Relaxed surfaces of NaSc3Se4 (R-3m)

Miller indices refer to the conventional cell with roughly a = 3.9 Å, c = 39.6 Å. A slab's termination, or an adsorbate's site, needn't be the most stable one. Unless it was free, the lattice is the bulk crystal's, which may come from another functional.

A (01-18) slab (4 Na, 12 Sc and 16 Se atoms), relaxed in r2SCAN:
32
Lattice="3.8933 0 0 0 15.9476 0 0 0 23.5771" pbc="T T F"
Se 0 3.706 7.321
Se 0 12.176 7.399
Na 1.947 6.034 7.483
Se 0 15.945 7.538
Se 0 8.458 7.592
Sc 1.947 1.979 7.812
Sc 1.947 10.318 7.906
Sc 1.947 14.022 7.952
Sc 0 12.225 10.18
Na 0 4.179 10.262
Sc 0 8.255 10.295
Se 1.947 1.922 10.389
Se 1.947 6.414 10.42
Sc 0 15.945 10.367
Se 1.947 10.257 10.522
Se 1.947 14.075 10.564
Se 0 8.316 13.013
Se 0 12.134 13.055
Se 0 0.029 13.157
Se 0 4.521 13.188
Sc 1.947 6.445 13.21
Na 1.947 2.264 13.315
Sc 1.947 14.136 13.283
Sc 1.947 10.165 13.397
Sc 0 8.369 15.625
Sc 0 12.073 15.672
Sc 0 4.464 15.765
Se 1.947 6.445 16.039
Se 1.947 13.933 15.985
Na 0 0.409 16.094
Se 1.947 10.215 16.178
Se 1.947 2.737 16.256

A (0 1 -1 11) slab (10 Na, 30 Sc and 40 Se atoms), relaxed in r2SCAN:
80
Lattice="7.7866 0 0 1.9466 18.0645 0 0 0 27.192" pbc="T T F"
Na 7.787 14.966 7.419
Se 1.959 16.882 7.809
Se 5.827 16.882 7.809
Se 3.893 2.463 8.296
Se 7.787 2.464 8.297
Sc 1.947 0.55 8.423
Sc 5.84 0.558 8.435
Se 3.894 6.12 8.931
Se 7.785 6.12 8.93
Sc 1.947 4.193 9.078
Sc 5.84 4.187 9.075
Se 3.893 9.79 9.229
Se 7.787 9.802 9.225
Sc 1.944 8.009 9.486
Sc 5.842 8.011 9.485
Na 1.974 11.971 9.818
Na 5.813 11.971 9.817
Se 3.893 14.314 10.216
Se 7.787 14.3 10.191
Sc 1.979 16.192 10.421
Sc 5.807 16.192 10.422
Se 1.947 0.038 10.958
Se 5.84 0.021 10.975
Sc 3.887 1.994 11.079
Sc 7.793 1.994 11.08
Se 1.947 3.804 11.64
Se 5.84 3.799 11.64
Sc 3.889 5.704 11.735
Sc 7.79 5.703 11.735
Se 1.946 7.595 12.033
Se 5.841 7.592 12.03
Na 3.894 9.81 12.229
Na 7.786 9.817 12.222
Se 1.947 11.975 12.725
Se 5.839 11.974 12.725
Sc 3.893 13.832 12.875
Sc 7.786 13.827 12.889
Se 1.942 15.765 13.247
Se 5.845 15.765 13.247
Sc 3.893 17.663 13.569
Sc 7.787 17.675 13.623
Se 3.889 1.509 13.945
Se 7.791 1.509 13.945
Sc 1.947 3.446 14.303
Sc 5.84 3.442 14.317
Se 3.894 5.299 14.467
Se 7.786 5.299 14.467
Na 1.947 7.457 14.97
Na 5.839 7.463 14.963
Se 3.892 9.682 15.162
Se 7.787 9.679 15.159
Sc 1.943 11.57 15.457
Sc 5.844 11.57 15.457
Se 3.893 13.474 15.552
Se 7.786 13.47 15.552
Sc 1.941 15.28 16.112
Sc 5.846 15.28 16.113
Se 7.787 17.236 16.234
Se 3.893 17.253 16.217
Sc 3.926 1.082 16.77
Sc 7.754 1.081 16.771
Se 1.947 2.973 17.001
Se 5.84 2.96 16.976
Na 3.92 5.302 17.375
Na 7.759 5.302 17.374
Sc 3.891 9.263 17.707
Sc 7.789 9.265 17.706
Se 1.946 7.472 17.967
Se 5.84 7.484 17.963
Sc 3.894 13.087 18.117
Sc 7.786 13.081 18.114
Se 1.948 11.153 18.262
Se 5.839 11.153 18.261
Sc 3.893 16.716 18.757
Sc 7.787 16.724 18.769
Se 1.946 14.81 18.896
Se 5.84 14.81 18.896
Se 3.906 0.391 19.383
Se 7.774 0.391 19.383
Na 1.947 2.307 19.773

A (0001) slab (2 Na, 6 Sc and 8 Se atoms), relaxed in r2SCAN:
16
Lattice="3.8933 0 0 0 6.7434 0 0 0 28.0714" pbc="T T F"
Na 0 6.735 7.834
Se 1.947 1.151 9.38
Se 0 4.465 9.378
Sc 0 2.273 10.877
Sc 1.947 5.589 10.861
Se 0 0.002 12.46
Se 1.947 3.368 12.476
Sc 1.947 1.124 14.036
Sc 0 4.496 14.036
Se 0 2.246 15.611
Se 1.947 5.623 15.596
Sc 1.947 3.402 17.211
Sc 0 6.718 17.194
Se 1.947 1.096 18.692
Se 0 4.526 18.693
Na 0 2.256 20.237

A (01-15) slab (8 Na, 24 Sc and 32 Se atoms), relaxed in r2SCAN:
64
Lattice="7.7866 0 0 1.9466 14.3201 0 0 0 27.3049" pbc="T T F"
Na 5.84 3.351 7.432
Se 3.898 1.336 7.595
Se 7.782 1.335 7.594
Sc 3.893 14.137 8.405
Sc 7.787 14.099 8.417
Se 1.954 12.122 8.573
Se 5.833 12.122 8.567
Se 5.84 8.438 9.122
Se 1.946 8.453 9.124
Sc 7.781 10.341 9.347
Sc 3.899 10.338 9.354
Se 5.839 4.863 9.994
Sc 3.876 6.772 10.02
Sc 7.804 6.77 10.019
Se 1.946 4.888 10.063
Na 7.843 2.553 10.349
Na 3.836 2.556 10.35
Se 1.947 0.288 10.941
Se 5.84 0.296 10.942
Sc 1.943 12.728 11.343
Sc 5.844 12.727 11.339
Sc 1.95 9.027 11.846
Sc 5.837 9.029 11.843
Se 3.892 10.934 11.904
Se 7.787 10.928 11.897
Se 3.898 7.188 12.607
Se 7.782 7.191 12.606
Sc 1.945 5.195 12.748
Sc 5.841 5.19 12.74
Se 3.893 3.42 13.24
Se 7.786 3.418 13.236
Na 5.84 1.208 13.649
Na 1.946 1.204 13.656
Se 1.947 13.314 14.069
Se 5.84 13.312 14.065
Sc 3.892 11.542 14.565
Sc 7.788 11.537 14.557
Se 1.951 9.541 14.699
Se 5.835 9.544 14.698
Se 1.946 5.804 15.408
Se 5.841 5.798 15.401
Sc 3.896 7.703 15.462
Sc 7.784 7.706 15.458
Sc 3.889 4.005 15.966
Sc 7.79 4.005 15.962
Se 1.947 2.116 16.363
Se 5.839 2.124 16.364
Na 5.897 14.176 16.955
Na 9.677 14.18 16.956
Se 7.787 11.844 17.242
Sc 1.93 9.962 17.286
Sc 5.857 9.961 17.285
Se 3.894 11.869 17.31
Sc 1.953 6.391 17.958
Sc 5.834 6.394 17.951
Se 3.893 8.294 18.183
Se 7.787 8.279 18.181
Se 3.901 4.61 18.738
Se 7.779 4.611 18.732
Sc 1.947 2.633 18.888
Sc 5.84 2.596 18.9
Se 3.888 1.076 19.71
Se 7.792 1.077 19.711
Na 3.893 13.381 19.873
